Relaxed structures from a DFT study of a free-standing (100) film of 6 cation layers cut from polar orthorhombic (Pca21) HfO2; polar axis c, with 2 NH3 taken up on each face per 25 Å² cell

They can include metastable forms, forms that only their symmetry keeps from distorting, and reference structures, such as a clean host or a free molecule. Many lattices were held, and may come from another functional. Learned potentials proposed many of the starting structures, and made any amorphous part.

A film (12 H, 12 Hf, 4 N and 24 O atoms), relaxed in r2SCAN+rVV10:
52
Lattice="5.0147 0 0 0 5.0381 0 0 0 33.2" pbc="T T F"
H 0.174 4.234 7.004
H 1.21 2.934 7.114
H 4.613 2.733 7.415
N 0.383 3.376 7.501
H 2.657 0.484 7.698
H 3.535 4.219 8.183
N 2.871 4.914 8.477
O 2.376 2.343 8.839
H 1.11 1.304 8.959
O 0.359 0.67 9.109
Hf 1.38 3.834 9.722
Hf 3.616 1.318 10.059
O 4.618 3.171 10.443
O 2.274 0.052 11.119
O 2.329 2.581 11.374
O 4.66 0.611 11.81
Hf 3.69 3.838 12.338
Hf 1.343 1.294 12.698
O 0.347 3.113 13.193
O 2.715 0.026 13.727
O 2.694 2.549 13.954
O 0.356 0.583 14.439
Hf 1.343 3.81 14.972
Hf 3.678 1.288 15.309
O 4.674 3.094 15.835
O 2.315 0.027 16.337
O 2.33 2.545 16.58
O 4.675 0.563 17.051
Hf 3.684 3.812 17.598
Hf 1.338 1.282 17.928
O 0.337 3.071 18.463
O 2.688 0.026 18.927
O 2.677 2.533 19.263
O 0.319 0.525 19.662
Hf 1.322 3.822 20.224
Hf 3.696 1.271 20.578
O 4.725 3.009 21.108
O 2.425 4.988 21.483
O 2.369 2.439 22.075
O 4.827 0.449 22.31
Hf 3.727 3.842 22.814
Hf 1.297 1.261 23.384
O 4.997 2.78 23.932
O 2.577 4.886 24.117
H 4.107 0.326 25.149
H 3.478 2.3 25.091
N 2.459 2.351 25.217
H 0.34 4.325 25.238
N 0.112 0.284 25.282
H 2.238 3.35 25.255
H 2.21 1.883 26.08
H 0.349 0.651 26.196

A film (12 H, 12 Hf, 4 N and 24 O atoms), relaxed in r2SCAN+rVV10:
52
Lattice="5.0147 0 0 0 5.0381 0 0 0 32.9" pbc="T T F"
H 0.184 4.201 7.011
H 1.215 2.897 7.119
H 4.618 2.703 7.42
N 0.39 3.342 7.506
H 2.666 0.449 7.705
H 3.543 4.183 8.191
N 2.879 4.879 8.484
O 2.386 2.307 8.84
H 1.118 1.268 8.963
O 0.367 0.635 9.117
Hf 1.388 3.797 9.727
Hf 3.624 1.283 10.064
O 4.624 3.138 10.449
O 2.282 0.015 11.127
O 2.334 2.546 11.373
O 4.665 0.581 11.819
Hf 3.696 3.802 12.342
Hf 1.351 1.261 12.702
O 0.36 3.087 13.194
O 2.724 5.032 13.737
O 2.71 2.518 13.943
O 0.37 0.564 14.451
Hf 1.353 3.776 14.971
Hf 3.683 1.259 15.313
O 4.669 3.08 15.83
O 2.319 5.034 16.354
O 2.318 2.515 16.548
O 4.669 0.561 17.071
Hf 3.683 3.778 17.589
Hf 1.353 1.257 17.931
O 0.37 3.083 18.451
O 2.709 5.037 18.959
O 2.724 2.513 19.165
O 0.36 0.568 19.708
Hf 1.351 3.781 20.199
Hf 3.696 1.284 20.56
O 4.664 3.1 21.083
O 2.334 0.027 21.529
O 2.281 2.535 21.775
O 4.623 0.619 22.453
Hf 3.623 3.802 22.838
Hf 1.387 1.279 23.175
O 0.367 3.155 23.785
H 1.117 3.788 23.939
O 2.385 4.827 24.062
N 2.879 2.36 24.418
H 3.542 1.664 24.711
H 2.665 2.968 25.197
N 0.39 0.825 25.395
H 4.618 0.186 25.483
H 1.215 0.382 25.784
H 0.184 1.686 25.889

A film (12 H, 12 Hf, 4 N and 24 O atoms), relaxed in r2SCAN+rVV10:
52
Lattice="5.0147 0 0 0 5.0381 0 0 0 34.6" pbc="T T F"
H 0.31 3.145 7.025
H 2.204 4.69 7.025
N 0.076 2.858 7.968
N 2.436 4.976 7.969
H 2.242 0.94 8.098
H 0.27 1.856 8.096
H 4.077 2.934 8.111
H 3.45 4.901 8.114
O 4.982 0.395 9.315
O 2.545 2.401 9.315
Hf 1.256 3.917 9.8
Hf 3.763 1.398 10.563
O 4.94 3.033 11.014
O 2.587 4.801 11.013
O 4.888 0.522 12.204
O 2.638 2.276 12.203
Hf 3.763 3.917 12.676
Hf 1.255 1.399 13.39
O 0.117 3.046 13.884
O 2.395 4.791 13.884
O 0.13 0.526 15.032
O 2.383 2.274 15.03
Hf 1.257 3.919 15.53
Hf 3.763 1.401 16.228
O 4.896 3.043 16.732
O 2.63 4.797 16.732
O 4.896 0.524 17.868
O 2.629 2.279 17.867
Hf 3.763 3.92 18.372
Hf 1.256 1.401 19.069
O 0.13 3.047 19.569
O 2.383 4.795 19.569
O 0.118 0.529 20.716
O 2.396 2.275 20.715
Hf 1.256 3.921 21.209
Hf 3.764 1.402 21.923
O 4.888 3.045 22.397
O 2.639 4.798 22.396
O 4.94 0.518 23.587
O 2.587 2.286 23.586
Hf 3.763 3.922 24.037
Hf 1.256 1.403 24.8
O 4.983 2.919 25.285
O 2.544 4.924 25.285
H 4.075 0.418 26.485
H 3.452 2.389 26.483
H 2.243 3.463 26.503
H 0.271 4.381 26.505
N 0.074 0.345 26.632
N 2.438 2.461 26.631
H 0.304 0.634 27.575
H 2.209 2.174 27.575
